Relaxed point defects in Gd2Mo3O12 (P-421m)

Each is one defect in a periodic cell, named by the atoms that it adds and removes. Nearby atoms may have rearranged, and its site needn't be the most stable one. Unless it was free, the lattice is the bulk crystal's, which may come from another functional.

One interstitial O atom (Gd4Mo6O25), relaxed in r2SCAN with the lattice free:
35
Lattice="7.421 -0.031 0.0192 -0.031 7.4337 0.0119 0.0273 0.0169 10.6691" pbc="T T T"
Mo 7.396 -0.027 0.029
Mo 3.665 3.692 0.063
O 0.36 6.044 1.018
O 7.025 1.335 1.083
O 5.096 3.463 1.068
O 2.258 3.939 1.098
Gd 5.957 2.312 2.832
Gd 1.339 5.082 2.824
O 3.647 1.941 3.001
O 3.639 5.394 3.197
O 5.725 0.011 3.346
O 6.432 4.662 3.335
O 1.536 7.367 3.301
O 0.886 2.745 3.375
Mo 2.14 1.514 3.792
Mo 5.191 5.851 3.879
O 5.746 2.415 5.155
O 1.372 5.089 5.216
O 2.412 1.507 5.517
O 5.055 5.828 5.627
Mo 5.919 2.166 6.886
Mo 1.51 5.336 6.931
O 0.102 1.582 7.206
O 2.802 3.813 7.328
O 2.69 6.602 7.349
O 4.71 0.946 7.438
O 7.376 5.906 7.466
O 5.662 3.696 7.711
Gd 2.366 1.484 7.867
Gd 5.045 5.973 7.942
O 1.562 3.84 8.173
O 1.347 0.434 9.622
O 3.459 2.292 9.718
O 3.917 5.128 9.705
O 5.993 7.041 9.712

One interstitial Al atom (AlGd8Mo12O48, net moment 3 μB), relaxed in r2SCAN with the lattice free:
69
Lattice="-7.2999 -7.3245 -0.0249 -7.3788 7.4032 -0.071 21.9504 -0.0854 -10.573" pbc="T T T"
Mo 7.303 0.033 -10.656
Mo 14.519 -0.159 -10.59
Mo 10.968 3.664 -10.618
O 6.995 1.465 -9.681
O 12.252 -4.138 -9.644
O 9.646 -3.036 -9.646
O 7.444 -1.355 -9.569
O 14.337 1.3 -9.612
O 9.519 3.918 -9.648
O 14.799 -1.536 -9.523
O 12.321 3.338 -9.53
Gd 13.235 2.162 -7.858
Gd 5.865 2.337 -7.906
Gd 8.602 5.026 -7.86
Gd 8.617 -2.245 -7.794
O 3.511 -1.605 -7.818
O 12.566 -0.079 -7.632
O 9.241 -0.007 -7.636
O 3.629 1.594 -7.622
O 8.344 -4.597 -7.443
O 6.072 0.101 -7.369
O 8.169 2.704 -7.377
O 6.255 4.65 -7.339
O 6.291 -2.844 -7.215
O 1.21 -0.001 -7.243
O 10.98 2.272 -7.164
Mo 5.087 -1.323 -7.101
O 10.822 -2.32 -6.936
Mo 2.037 1.505 -6.874
Mo 9.424 1.539 -6.817
Mo 12.4 -1.569 -6.715
O 1.483 -2.356 -5.564
O 6.131 -4.917 -5.548
O 5.924 2.305 -5.549
Al 6.421 -3.13 -5.357
O 8.137 -2.57 -5.372
O 5.181 -1.798 -5.247
O -2.004 -1.103 -5.124
O 9.269 1.248 -5.101
O 2.262 1.663 -5.145
Mo -1.577 -5.057 -3.838
Mo 1.61 -2.295 -3.811
Mo -1.362 2.001 -3.768
Mo 1.332 5.229 -3.661
O -1.208 3.916 -3.609
O -2.404 -3.584 -3.362
O -4.515 -0.989 -3.382
O 4.639 0.892 -3.377
O 2.341 -3.801 -3.292
O 2.732 -0.96 -3.337
O -2.865 1.171 -3.281
O 0.088 1.157 -3.312
O 0.012 6.409 -3.293
O 0.022 -2.04 -3.1
O -0.045 -5.266 -3.013
Gd -5.243 1.267 -2.862
O 1.722 3.65 -2.924
Gd -2.254 6.02 -2.943
Gd -2.283 -1.33 -2.806
Gd 2.353 1.417 -2.781
O -3.235 4.796 -1.328
O -1.33 -0.185 -1.086
O -6.034 0.106 -1.057
O -3.805 -5.04 -1.039
O -8.865 -0.327 -1.01
O 1.483 0.294 -0.954
O -3.244 -2.233 -0.946
O -4.368 2.236 -0.914
Mo -3.764 3.662 -0.088

One interstitial He atom (Gd8HeMo12O48), relaxed in r2SCAN with the lattice free:
69
Lattice="-7.4352 -7.4352 0 -7.4372 7.4372 0.0007 22.3091 -0.0035 -10.6762" pbc="T T T"
Mo 14.852 -7.414 -10.673
Mo 11.137 -3.699 -10.673
Mo 18.567 -3.699 -10.673
Mo 14.852 0.016 -10.673
He 11.135 0.018 -9.771
O 9.733 -3.39 -9.654
O 7.113 1.428 -9.653
O 14.543 1.42 -9.654
O 9.725 4.039 -9.653
O 12.537 -3.997 -9.647
O 7.721 -1.377 -9.647
O 15.15 -1.384 -9.647
O 12.53 3.432 -9.647
Gd 8.812 -2.304 -7.881
Gd 6.022 2.344 -7.879
Gd 13.457 2.341 -7.881
Gd 8.809 5.13 -7.879
O 3.684 -2.022 -7.517
O 11.121 -2.024 -7.509
O 1.657 0.004 -7.505
O 5.74 0.034 -7.517
O 9.092 0.004 -7.498
O 13.177 0.031 -7.509
O 3.713 2.061 -7.505
O 11.148 2.061 -7.498
O 8.365 -4.647 -7.369
O 6.469 -2.752 -7.362
O 8.363 2.79 -7.362
O 6.469 4.684 -7.356
Mo 5.241 -1.523 -6.883
Mo 12.678 -1.526 -6.875
Mo 2.153 1.564 -6.876
Mo 9.588 1.564 -6.869
O 5.971 -5.158 -5.543
O 1.438 -2.253 -5.54
O 8.876 -2.253 -5.543
O 5.97 2.28 -5.54
O 2.239 -5.957 -5.12
O -2.288 -1.429 -5.126
O 5.146 -1.428 -5.135
O 2.24 1.478 -5.127
Mo -1.562 -5.241 -3.791
Mo 1.523 -2.155 -3.791
Mo -1.564 2.195 -3.794
Mo 1.523 5.282 -3.794
O -4.686 -0.926 -3.307
O 2.75 -0.927 -3.308
O -2.792 0.969 -3.307
O 4.644 0.968 -3.308
O -0.007 -5.737 -3.151
O -2.064 -3.681 -3.164
O 2.019 -3.711 -3.151
O -0.037 -1.654 -3.164
O -0.008 1.7 -3.155
O 2.018 3.725 -3.155
O -2.065 3.755 -3.17
O -0.038 5.782 -3.17
Gd -2.345 -1.372 -2.789
Gd -5.133 1.416 -2.784
Gd 2.302 1.416 -2.791
Gd -2.345 6.063 -2.796
O -4.042 -5.097 -1.022
O -3.436 -2.293 -1.018
O -8.855 -0.285 -1.026
O -1.425 -0.282 -1.018
O -6.051 0.321 -1.015
O 1.38 0.324 -1.022
O -4.038 2.333 -1.015
O -3.432 5.137 -1.026

One interstitial Zn atom (Gd8Mo12O48Zn), relaxed in r2SCAN with the lattice free:
69
Lattice="-7.433 -7.4331 -0.0001 -7.3806 7.3806 0 22.2205 0.0789 -10.7231" pbc="T T T"
O 12.57 -3.997 -9.77
O 9.656 4.059 -9.77
O 9.776 -3.4 -9.65
O 7.808 -1.4 -9.723
O 15.059 -1.323 -9.687
O 7.167 1.385 -9.687
O 14.418 1.462 -9.723
O 12.45 3.462 -9.65
Gd 8.843 -2.308 -7.89
Gd 6.045 2.303 -7.944
Gd 13.383 2.369 -7.89
Gd 8.8 5.139 -7.944
O 1.959 0.004 -7.657
O 5.453 0.005 -7.657
O 11.124 -1.69 -7.638
O 11.102 1.751 -7.638
O 3.671 -2.305 -7.494
O 3.741 2.313 -7.494
O 8.294 -4.677 -7.413
O 6.499 -2.695 -7.413
O 8.786 -0.02 -7.399
O 13.44 0.081 -7.399
O 8.409 2.813 -7.402
O 6.436 4.629 -7.402
Mo 5.169 -1.573 -6.94
Mo 12.697 -1.431 -6.9
Mo 9.528 1.493 -6.899
Mo 2.243 1.582 -6.94
O 5.775 -5.006 -5.567
O 9.018 -2.365 -5.567
O 1.378 -2.129 -5.633
O 6.034 2.138 -5.633
O 2.267 -5.963 -5.157
O -2.288 -1.462 -5.157
O 5.105 -1.44 -5.193
O 2.307 1.449 -5.193
Mo 1.545 -2.142 -3.888
Mo 5.867 2.151 -3.888
Mo -1.537 2.149 -3.828
Mo 1.569 5.24 -3.828
O 2.758 -0.921 -3.361
O 4.654 0.93 -3.361
O 0.037 1.538 -3.36
O -0.005 5.851 -3.36
O -2.13 -3.714 -3.344
O 2.109 -3.711 -3.344
O -4.64 -0.979 -3.311
O -2.762 0.936 -3.311
O -0.014 -5.696 -3.188
O -0.007 -1.728 -3.188
O -1.889 3.689 -3.062
O 1.921 3.701 -3.062
Gd -2.295 -1.42 -2.803
Gd -5.106 1.376 -2.803
Gd 2.333 1.402 -2.84
Gd -2.302 5.987 -2.84
O -3.401 -2.347 -1.051
O -8.804 -0.364 -1.077
O 1.402 0.32 -1.077
O -4.001 2.303 -1.051
O -4.007 -5.148 -1.034
O -1.383 -0.337 -1.004
O -6.019 0.293 -1.004
O -3.395 5.104 -1.034
Zn -7.391 3.668 -0.695
Mo -3.753 -3.731 -0.019
Mo -7.443 -0.019 -0.014
Mo -3.648 3.687 -0.019
Mo -7.339 7.355 -0.014
